Relaxed point defects in Ba3YMg4 (P4/mmm)

Each is one defect in a periodic cell, named by the atoms that it adds and removes. Nearby atoms may have rearranged, and its site needn't be the most stable one. Unless it was free, the lattice is the bulk crystal's, which may come from another functional.

One Ba vacancy (Ba17Mg24Y6, net moment 1.2 μB), relaxed in r2SCAN:
47
Lattice="4.1422 -8.2845 0 8.2845 8.2845 0 16.5689 20.7112 17.5302" pbc="T T T"
Ba 8.313 4.098 0.044
Ba 8.252 -4.103 0.097
Mg 6.532 6.603 2.038
Mg 9.954 6.653 2.03
Mg 10.652 1.697 2.148
Mg 9.942 10.042 2.053
Mg 6.221 -1.776 2.172
Mg 6.271 1.838 2.205
Ba 12.397 12.455 4.435
Ba 8.291 4.12 4.5
Ba 12.344 4.268 4.475
Ba 12.336 8.333 4.64
Ba 8.298 0.021 4.687
Ba 8.256 8.306 4.86
Mg 10.319 2.191 7.105
Mg 10.31 6.178 7.118
Mg 14.455 6.226 7.053
Mg 14.43 10.437 7.054
Mg 10.312 10.476 7.088
Mg 14.437 14.456 7.108
Y 12.349 8.331 8.715
Y 16.529 8.346 8.716
Y 16.515 16.615 8.736
Y 12.399 4.19 8.764
Y 12.359 12.47 8.752
Y 16.498 12.456 8.765
Mg 14.435 6.311 10.383
Mg 14.422 10.357 10.405
Mg 18.589 10.392 10.385
Mg 18.587 14.547 10.357
Mg 14.424 14.555 10.399
Mg 18.581 18.682 10.382
Ba 16.507 12.452 12.847
Ba 20.607 12.523 12.832
Ba 16.524 16.588 12.801
Ba 20.649 20.742 12.84
Ba 16.5 8.342 12.921
Ba 20.574 16.667 12.912
Mg 22.745 18.663 15.241
Mg 22.64 22.882 15.227
Mg 18.886 10.312 15.336
Mg 22.69 14.395 15.334
Mg 18.261 18.977 15.363
Mg 20.685 12.5 17.307
Ba 24.996 20.79 17.261
Ba 20.655 20.736 17.416
Ba 20.596 16.607 17.489

One Y vacancy (Ba18Mg24Y5, net moment 0.1 μB), relaxed in r2SCAN:
47
Lattice="4.1422 -8.2845 0 8.2845 8.2845 0 16.5689 20.7112 17.5302" pbc="T T T"
Ba 4.143 0.011 0.294
Ba 8.266 -0.006 0.321
Ba 8.303 8.285 0.272
Mg 10.384 2.415 2.263
Mg 6.208 5.842 2.335
Mg 10.37 5.872 2.28
Mg 10.35 10.741 2.34
Mg 6.202 -2.408 2.371
Mg 6.191 2.4 2.366
Ba 8.286 8.282 4.375
Ba 8.328 -0.01 4.631
Ba 12.381 8.3 4.627
Ba 8.368 4.057 4.902
Ba 12.34 4.218 4.916
Ba 12.433 12.429 4.955
Mg 14.489 6.307 7.118
Mg 14.503 10.261 7.12
Mg 10.702 1.727 7.229
Mg 10.019 6.548 7.216
Mg 10.102 10.232 7.21
Mg 14.761 14.62 7.212
Y 12.232 4.445 8.769
Y 16.541 8.249 8.763
Y 12.455 8.32 8.767
Y 16.763 12.124 8.762
Y 12.427 12.427 8.765
Mg 18.976 10.021 10.314
Mg 14.752 14.621 10.32
Mg 18.294 14.842 10.301
Mg 18.377 18.518 10.319
Mg 14.493 6.308 10.41
Mg 14.506 10.262 10.412
Ba 16.656 12.351 12.615
Ba 20.628 12.512 12.628
Ba 20.705 20.709 12.575
Ba 16.614 8.269 12.903
Ba 20.668 16.579 12.899
Ba 16.567 16.571 13.155
Mg 22.805 14.169 15.164
Mg 18.645 19.012 15.196
Mg 22.794 18.977 15.159
Mg 22.788 22.397 15.19
Mg 18.626 10.697 15.25
Mg 18.612 14.154 15.267
Ba 20.73 16.575 17.209
Ba 24.853 16.558 17.237
Ba 24.835 24.853 17.259

One Mg vacancy (Ba18Mg23Y6, net moment 0.9 μB), relaxed in r2SCAN:
47
Lattice="4.1422 -8.2845 0 8.2845 8.2845 0 16.5689 20.7112 17.5302" pbc="T T T"
Ba 8.253 4.168 0.158
Ba 4.198 -4.221 0.335
Ba 4.134 4.086 0.288
Mg 6.32 -1.748 2.318
Mg 6.477 1.76 2.299
Mg 10.097 1.828 2.288
Mg 10.351 6.236 2.321
Mg 6.109 6.505 2.303
Ba 8.259 4.174 4.632
Ba 12.427 4.165 4.635
Ba 12.452 12.443 4.633
Ba 8.307 8.321 4.701
Ba 12.402 8.324 4.703
Ba 8.293 -0.016 4.898
Mg 10.377 2.094 7.138
Mg 10.354 6.202 7.093
Mg 14.461 6.195 7.116
Mg 14.478 10.391 7.141
Mg 14.537 14.486 7.128
Mg 10.357 10.399 7.15
Y 12.426 12.467 8.748
Y 12.409 4.152 8.754
Y 12.412 8.282 8.751
Y 16.564 8.275 8.776
Y 16.588 12.421 8.754
Y 16.587 16.571 8.762
Mg 14.473 6.16 10.404
Mg 14.485 10.415 10.384
Mg 18.653 10.39 10.409
Mg 14.524 14.46 10.404
Mg 18.634 14.453 10.401
Mg 18.637 18.698 10.386
Ba 16.551 8.29 12.69
Ba 20.707 16.564 12.681
Ba 16.586 16.565 12.76
Ba 16.563 12.424 12.937
Ba 20.711 20.711 12.93
Ba 20.719 12.396 12.952
Mg 18.584 10.066 15.228
Mg 18.761 14.761 15.239
Mg 22.771 14.751 15.196
Mg 22.677 23.051 15.216
Mg 18.765 18.348 15.278
Mg 22.714 18.326 15.261
Ba 24.843 20.697 17.191
Ba 16.582 20.67 17.361
Ba 20.699 20.697 17.408
